Relaxed structures: Amm2 BaTiO3(100) on P63/mmc WSe2(0001)

3 cells of BaTiO3(100) on 5 of WSe2(0001), with [001] along [1-100]; the film is strained by +0.5% and −3.0% in the plane and +2.2% along its normal. The learned potential PET-MAD placed the film on the substrate, for up to three pairs of terminations. DFT then relaxed up to 6 Å on each side of the interface, with the rest of the substrate held and the rest of the film rigid, and the same atoms of each slab alone.

The strained slab of Amm2 BaTiO3(100) alone (15 Ba, 45 O and 15 Ti atoms), relaxed in r2SCAN+rVV10:
75
Lattice="0 5.7146 0 -8.2483 -2.8573 0 0 0 32" pbc="T T F"
O -7.476 -1.412 6.897
O -4.7 -1.413 6.897
O -7.449 1.445 6.897
O -4.727 1.445 6.897
O -1.951 1.445 6.897
O -1.977 4.303 6.897
Ti -3.339 -0.166 7.049
Ti -6.089 2.691 7.049
Ti -0.59 2.691 7.049
Ba -6.088 -0.104 8.91
O -3.34 -0.055 8.892
Ba -0.59 -0.104 8.91
O -6.089 2.802 8.892
Ba -3.339 2.753 8.91
O -0.59 2.802 8.892
O -7.471 -1.462 10.942
O -4.708 -1.466 10.94
O -7.457 1.392 10.94
O -4.722 1.395 10.942
O -1.958 1.392 10.94
O -1.972 4.252 10.942
Ti -3.335 -0.179 11.022
Ti -6.085 2.678 11.022
Ti -0.586 2.678 11.022
O -3.354 -0.085 12.903
O -6.104 2.772 12.903
O -0.605 2.772 12.903
Ba -6.069 -0.095 13.03
Ba -0.571 -0.095 13.03
Ba -3.32 2.762 13.03
O -7.515 -1.495 14.985
O -4.752 -1.535 14.986
O -7.502 1.322 14.986
O -2.003 1.322 14.986
O -4.766 1.363 14.985
O -2.016 4.22 14.985
Ti -3.264 -0.083 15.128
Ti -6.014 2.775 15.128
Ti -0.515 2.775 15.128
O -3.354 -0.085 16.963
O -6.104 2.772 16.963
O -0.605 2.772 16.963
Ba -6.069 -0.095 17.09
Ba -0.571 -0.095 17.09
Ba -3.32 2.762 17.09
O -7.515 -1.495 19.046
O -4.752 -1.535 19.046
O -7.502 1.322 19.046
O -2.003 1.322 19.046
O -4.766 1.363 19.046
O -2.016 4.22 19.046
Ti -3.264 -0.083 19.188
Ti -6.014 2.775 19.188
Ti -0.515 2.775 19.188
Ba -6.068 -0.079 21.097
O -3.342 -0.083 21.075
Ba -0.569 -0.079 21.097
O -6.092 2.775 21.075
Ba -3.318 2.778 21.097
O -0.593 2.774 21.075
O -7.46 -1.512 23.151
O -4.709 -1.514 23.151
Ti -3.329 -0.084 23.204
O -7.459 1.343 23.151
O -4.711 1.345 23.151
O -1.96 1.343 23.151
Ti -6.078 2.774 23.204
Ti -0.579 2.774 23.204
O -1.962 4.202 23.151
Ba -6.08 -0.079 25.052
O -3.337 -0.086 25.078
Ba -0.581 -0.079 25.052
O -6.086 2.772 25.078
Ba -3.33 2.778 25.052
O -0.587 2.772 25.078

The interface (15 Ba, 45 O, 40 Se, 15 Ti and 20 W atoms), relaxed in r2SCAN+rVV10:
135
Lattice="0 5.7146 0 -8.2483 -2.8573 0 0 0 57.6" pbc="T T F"
Se -6.592 -1.912 6.569
Se -8.242 0.946 6.569
Se -4.942 0.946 6.569
Se -1.643 0.946 6.569
Se -3.293 3.803 6.569
W -8.245 -0.959 8.233
W -4.945 -0.959 8.233
W -6.595 1.898 8.233
W -3.296 1.898 8.233
W -1.646 4.755 8.233
Se -6.595 -1.912 9.893
Se -8.245 0.945 9.893
Se -4.945 0.945 9.893
Se -1.646 0.945 9.893
Se -3.296 3.802 9.893
Se -4.949 -0.952 13.209
Se -6.599 1.905 13.209
Se -3.299 1.905 13.209
Se 0 1.905 13.209
Se -1.65 4.762 13.209
W -6.599 -1.905 14.876
W -4.949 0.952 14.876
W -1.65 0.952 14.876
W -3.299 3.81 14.876
W 0 3.81 14.876
Se -4.949 -0.952 16.542
Se -6.599 1.905 16.542
Se -3.299 1.905 16.542
Se 0 1.905 16.542
Se -1.65 4.762 16.542
Se -6.599 -1.905 19.751
Se -4.949 0.952 19.751
Se -1.65 0.952 19.751
Se -3.299 3.81 19.751
Se 0 3.81 19.751
W -4.949 -0.952 21.417
W -6.599 1.905 21.417
W -3.299 1.905 21.417
W 0 1.905 21.417
W -1.65 4.762 21.417
Se -6.599 -1.905 23.084
Se -4.949 0.952 23.084
Se -1.65 0.952 23.084
Se -3.299 3.81 23.084
Se 0 3.81 23.084
Se -4.946 -0.933 26.36
Se -6.597 1.924 26.358
Se -3.299 1.924 26.363
Se 0 1.924 26.358
Se -1.651 4.782 26.36
W -6.597 -1.885 28.024
W -4.95 0.972 28.028
W -1.647 0.971 28.028
W -3.298 3.831 28.028
W 0 3.83 28.024
Se -8.241 -0.925 29.691
Se -4.951 -0.936 29.696
Se -6.605 1.932 29.691
Se -3.299 1.917 29.692
Se -1.645 4.779 29.697
O -3.253 0.503 32.946
O -6.004 3.371 32.947
O -0.504 3.371 32.947
Ba -5.998 0.534 32.975
Ba -0.501 0.533 32.975
Ba -3.25 3.406 32.97
O -7.373 -0.916 34.872
O -4.63 -0.919 34.874
Ti -3.246 0.555 34.882
O -7.379 1.937 34.872
O -4.623 1.942 34.869
O -1.881 1.938 34.869
Ti -5.995 3.41 34.88
Ti -0.497 3.41 34.881
O -1.874 4.799 34.875
Ba -5.989 0.528 36.918
O -3.261 0.52 36.882
Ba -0.49 0.528 36.918
O -6.011 3.375 36.883
Ba -3.24 3.386 36.918
O -0.512 3.375 36.883
O -7.418 -0.891 38.871
O -4.655 -0.931 38.871
O -7.404 1.926 38.871
O -1.905 1.926 38.871
O -4.668 1.967 38.871
O -1.919 4.824 38.871
Ti -3.166 0.521 39.014
Ti -5.916 3.378 39.014
Ti -0.417 3.378 39.014
O -3.257 0.519 40.849
O -6.006 3.376 40.849
O -0.507 3.376 40.849
Ba -5.972 0.508 40.976
Ba -0.473 0.508 40.976
Ba -3.222 3.366 40.976
O -7.418 -0.891 42.932
O -4.655 -0.931 42.932
O -7.404 1.926 42.932
O -1.905 1.926 42.932
O -4.668 1.967 42.932
O -1.919 4.824 42.932
Ti -3.166 0.521 43.074
Ti -5.916 3.378 43.074
Ti -0.417 3.378 43.074
O -3.257 0.519 44.909
O -6.006 3.376 44.909
O -0.507 3.376 44.909
Ba -5.972 0.508 45.037
Ba -0.473 0.508 45.037
Ba -3.222 3.366 45.037
O -7.399 -0.898 46.976
O -4.648 -0.932 46.977
Ti -3.188 0.511 47.027
O -7.397 1.925 46.977
O -1.899 1.925 46.977
O -4.65 1.959 46.976
Ti -5.937 3.368 47.027
Ti -0.438 3.368 47.027
O -1.9 4.817 46.976
O -3.259 0.514 48.98
O -6.008 3.371 48.98
O -0.509 3.371 48.98
Ba -5.968 0.515 49.063
Ba -0.469 0.515 49.063
Ba -3.219 3.373 49.063
Ti -3.131 0.514 50.897
Ti -5.881 3.371 50.897
Ti -0.382 3.371 50.897
O -4.712 -0.953 51.004
O -7.46 -0.877 51.003
O -7.461 1.904 51.004
O -1.962 1.904 51.004
O -4.71 1.98 51.003
O -1.961 4.837 51.003

The strained slab of Amm2 BaTiO3(100) alone (15 Ba, 45 O and 15 Ti atoms), relaxed in r2SCAN+rVV10:
75
Lattice="0 5.7146 0 -8.2483 -2.8573 0 0 0 32" pbc="T T F"
Ba -5.997 0.489 7.002
Ba -0.498 0.49 7.002
O -3.255 0.55 6.974
Ba -3.248 3.346 7.002
O -6.005 3.407 6.974
O -0.506 3.406 6.974
O -7.385 -0.88 8.898
O -4.624 -0.885 8.898
Ti -3.243 0.469 8.911
O -7.373 1.973 8.897
O -4.635 1.977 8.898
O -1.875 1.973 8.897
Ti -5.992 3.327 8.91
Ti -0.493 3.327 8.91
O -1.885 4.835 8.898
Ba -5.988 0.511 10.947
O -3.262 0.535 10.907
Ba -0.489 0.511 10.947
O -6.011 3.392 10.908
Ba -3.239 3.369 10.947
O -0.512 3.392 10.908
O -7.418 -0.887 12.896
O -4.655 -0.927 12.896
O -7.404 1.93 12.896
O -1.905 1.93 12.896
O -4.668 1.97 12.896
O -1.919 4.828 12.896
Ti -3.166 0.525 13.039
Ti -5.916 3.382 13.039
Ti -0.417 3.382 13.039
O -3.257 0.523 14.874
O -6.006 3.38 14.874
O -0.507 3.38 14.874
Ba -5.972 0.512 15.001
Ba -0.473 0.512 15.001
Ba -3.222 3.37 15.001
O -7.418 -0.887 16.957
O -4.655 -0.927 16.957
O -7.404 1.93 16.957
O -1.905 1.93 16.957
O -4.668 1.97 16.957
O -1.919 4.828 16.957
Ti -3.166 0.525 17.099
Ti -5.916 3.382 17.099
Ti -0.417 3.382 17.099
O -3.257 0.523 18.934
O -6.006 3.38 18.934
O -0.507 3.38 18.934
Ba -5.972 0.512 19.062
Ba -0.473 0.512 19.062
Ba -3.222 3.37 19.062
O -7.399 -0.894 21.001
O -4.648 -0.928 21.002
O -7.397 1.929 21.002
O -1.899 1.929 21.002
O -4.65 1.963 21.001
O -1.9 4.82 21.001
Ti -3.188 0.515 21.052
Ti -5.937 3.372 21.052
Ti -0.438 3.372 21.052
O -3.259 0.517 23.005
O -6.008 3.375 23.005
O -0.509 3.375 23.005
Ba -5.968 0.519 23.088
Ba -0.469 0.519 23.088
Ba -3.219 3.376 23.088
Ti -3.131 0.518 24.922
Ti -5.881 3.375 24.922
Ti -0.382 3.375 24.922
O -7.46 -0.874 25.028
O -4.712 -0.949 25.029
O -7.461 1.908 25.029
O -1.962 1.908 25.029
O -4.71 1.984 25.028
O -1.961 4.841 25.028
